Relaxed structures: Im-3m Na(100) on P4/mmm BaNb4O6(001)

1 cell of Na(100) on 1 of BaNb4O6(001), with [010] along [100]; the film is strained by −0.1% and −0.1% in the plane and +0.6% along its normal. The learned potential PET-MAD placed the film on the substrate, for up to three pairs of terminations. DFT then relaxed up to 6 Å on each side of the interface, with the rest of the substrate held and the rest of the film rigid, and the same atoms of each slab alone.

The interface (Ba2Na6Nb8O12), relaxed in r2SCAN+rVV10:
28
Lattice="4.1809 0 0 0 4.1809 0 0 0 40.32" pbc="T T F"
O 2.086 2.09 7.031
Ba 0.002 0.001 7.139
O 4.18 2.092 8.977
O 2.088 4.18 8.977
Nb 2.091 2.091 9.071
Nb 2.092 0.003 11.11
Nb 4.179 2.088 11.11
O 4.18 4.178 11.085
Nb 2.09 2.09 13.125
O 2.09 0 13.216
O 0 2.09 13.216
Ba 0 0 15.203
O 2.09 2.09 15.203
O 2.091 0 17.201
O 0 2.091 17.2
Nb 2.09 2.09 17.273
O 0 0 19.309
Nb 2.091 0.002 19.307
Nb 0.003 2.091 19.307
Nb 2.089 2.089 21.324
O 4.179 2.089 21.417
O 2.089 4.18 21.418
Na 4.18 4.179 22.707
Na 2.092 2.089 25.098
Na 0.004 4.179 27.357
Na 2.097 2.088 29.655
Na 4.178 4.169 31.743
Na 2.089 2.082 33.86

The strained slab of Im-3m Na(100) alone (Na6), relaxed in r2SCAN+rVV10:
6
Lattice="4.1809 0 0 0 4.1809 0 0 0 24" pbc="T T F"
Na 0.013 0.002 6.55
Na 2.101 2.091 8.69
Na 0.008 0 10.857
Na 2.099 2.091 13.052
Na 4.18 4.171 15.14
Na 2.091 2.084 17.257

The interface (Ba2Na6Nb8O12), relaxed in r2SCAN+rVV10:
28
Lattice="4.1809 0 0 0 4.1809 0 0 0 40.32" pbc="T T F"
O 2.089 0.001 6.635
O 0 2.088 6.638
Nb 2.097 2.096 6.757
Nb 0.002 2.088 8.691
Nb 2.094 4.172 8.692
O 0.003 4.178 8.797
O 0 2.087 10.849
Nb 2.092 2.09 10.778
O 2.091 4.18 10.85
Ba 0 0 12.826
O 2.09 2.09 12.826
O 2.09 0 14.813
O 0 2.09 14.813
Nb 2.09 2.09 14.904
O 0 0 16.926
Nb 2.09 0 16.915
Nb 0 2.091 16.915
O 2.091 0 19.036
O 0 2.091 19.036
Nb 2.09 2.09 18.966
Ba 0 0 20.869
O 2.09 2.09 21.021
Na 2.092 2.089 23.316
Na 0.001 4.176 25.445
Na 2.092 2.084 27.716
Na 0.002 4.173 30.022
Na 2.083 2.073 32.11
Na 4.175 4.167 34.227
